Relaxed point defects in Ba3GeO (Pnma)

Each is one defect in a periodic cell, named by the atoms that it adds and removes. Nearby atoms may have rearranged, and its site needn't be the most stable one. Unless it was free, the lattice is the bulk crystal's, which may come from another functional.

One interstitial H atom (Ba36Ge12HO12, charge +1), loosely relaxed in r2SCAN+rVV10:
61
Lattice="7.5801 0 -7.5114 0 -10.7049 0 -7.5801 0 -15.0228" pbc="T T T"
Ba 0.125 -8.018 -21.976
Ba -1.6 -4.915 -20.373
Ba -1.645 -0.435 -20.404
Ge 0.255 -2.669 -18.833
Ge -0.204 -8.028 -18.698
Ba -3.923 -2.673 -18.216
Ba 1.623 -10.314 -17.17
Ba 1.591 -5.731 -17.196
Ba -2.143 -10.288 -16.656
Ba -2.192 -5.762 -16.634
Ba -0.146 -2.684 -15.581
Ge -4.03 -8.035 -15.136
O -0.001 -10.697 -15.02
O 0.003 -5.358 -15.023
O -7.571 -5.348 -15.025
Ge -3.542 -2.661 -14.955
O -7.572 0.001 -15.026
Ge 3.589 -8.039 -14.906
Ba 0.032 -8.019 -14.45
Ba -5.395 -4.928 -13.448
Ba 2.167 -4.908 -13.416
Ba 2.108 -0.464 -13.383
Ba -5.453 -0.429 -13.416
Ba -1.624 -4.922 -12.874
Ba -1.669 -0.436 -12.899
Ba -3.703 -8.027 -11.92
Ba 3.919 -8.031 -11.759
O -3.797 -10.686 -11.254
O 3.778 -10.701 -11.272
O -3.791 -5.369 -11.256
O 3.786 -5.356 -11.275
Ge 0.218 -2.67 -11.32
Ge -0.27 -8.027 -11.185
Ba -3.918 -2.673 -10.701
Ba 3.68 -2.674 -10.687
Ba 1.614 -5.766 -9.672
Ba 1.649 -10.28 -9.641
Ba -2.116 -10.303 -9.156
Ba 5.453 -10.299 -9.12
H -3.977 -8.071 -9.071
Ba 5.404 -5.75 -9.094
Ba -2.16 -5.738 -9.125
Ba -0.113 -2.679 -8.052
Ge 3.541 -8.038 -7.622
O -0.014 -10.699 -7.52
O -0.014 -5.353 -7.526
Ge -3.547 -2.663 -7.448
Ge 4.047 -2.661 -7.435
Ba 0.147 -8.019 -6.945
Ba 2.193 -4.931 -5.926
Ba 2.136 -0.424 -5.894
Ba -1.653 -0.425 -5.379
Ba -1.608 -4.93 -5.345
Ba 3.935 -8.027 -4.354
O 3.789 -10.698 -3.769
O 3.793 -5.355 -3.772
Ge 0.237 -2.672 -3.841
Ge -0.271 -8.03 -3.694
Ba 1.644 -10.263 -2.151
Ba 1.605 -5.778 -2.183
Ba -0.108 -2.683 -0.581

One interstitial H atom (Ba36Ge12HO12, charge -1), loosely relaxed in r2SCAN+rVV10:
61
Lattice="7.5801 0 -7.5114 0 -10.7049 0 -7.5801 0 -15.0228" pbc="T T T"
O -0.002 -5.376 -22.472
Ba 0.238 -8.101 -21.721
Ba -1.593 -0.394 -20.368
Ba -1.601 -4.973 -20.307
Ge 0.275 -2.663 -18.874
Ge -0.516 -7.796 -18.448
Ba -3.947 -2.649 -18.223
Ba 1.579 -10.197 -17.436
Ba 1.606 -5.709 -17.171
Ba -2.147 -10.237 -16.637
Ba -2.231 -5.656 -16.571
Ba -0.086 -2.64 -15.609
Ge -4.044 -8.012 -15.163
O 0.028 -10.686 -15.094
Ge 3.537 -8.05 -15.102
O 0.031 -5.314 -14.997
Ge -3.439 -2.755 -15.003
O -7.575 -0.044 -15.017
Ba 0.119 -8.005 -14.55
Ba -5.333 -0.606 -13.508
Ba 2.172 -0.364 -13.507
Ba -5.385 -4.886 -13.421
Ba 2.187 -4.928 -13.419
Ba -1.589 -4.967 -12.855
Ba -1.582 -0.406 -12.886
H -6.01 -9.302 -12.383
Ba -3.791 -8.077 -11.928
Ba 3.891 -8.027 -11.838
O 3.803 -10.695 -11.279
O -3.79 -5.36 -11.279
Ge 0.261 -2.684 -11.335
O -3.678 -0.086 -11.287
Ge -0.212 -8.037 -11.231
O 3.806 -5.362 -11.242
Ba -3.857 -2.678 -10.655
Ba 3.685 -2.672 -10.715
Ba 1.65 -10.319 -9.675
Ba 1.615 -5.765 -9.668
Ba -2.135 -10.253 -9.149
Ba 5.466 -10.241 -9.118
Ba -2.184 -5.818 -9.146
Ba 5.419 -5.83 -9.054
Ba -0.127 -2.69 -8.067
Ge 3.519 -8.054 -7.572
O -0.005 -5.365 -7.518
O 0.008 -0.001 -7.518
Ge -3.504 -2.682 -7.405
Ge 4.037 -2.648 -7.437
Ba 0.132 -8.028 -6.95
Ba 2.183 -4.915 -5.909
Ba 2.156 -0.394 -5.906
Ba -1.638 -0.412 -5.377
Ba -1.604 -4.967 -5.339
Ba 3.859 -8 -4.268
O 3.779 -10.697 -3.76
O 3.719 -5.3 -3.754
Ge 0.217 -2.675 -3.818
Ge -0.25 -8.022 -3.692
Ba 1.63 -10.255 -2.123
Ba 1.588 -5.783 -2.113
Ba -0.205 -2.704 -0.552
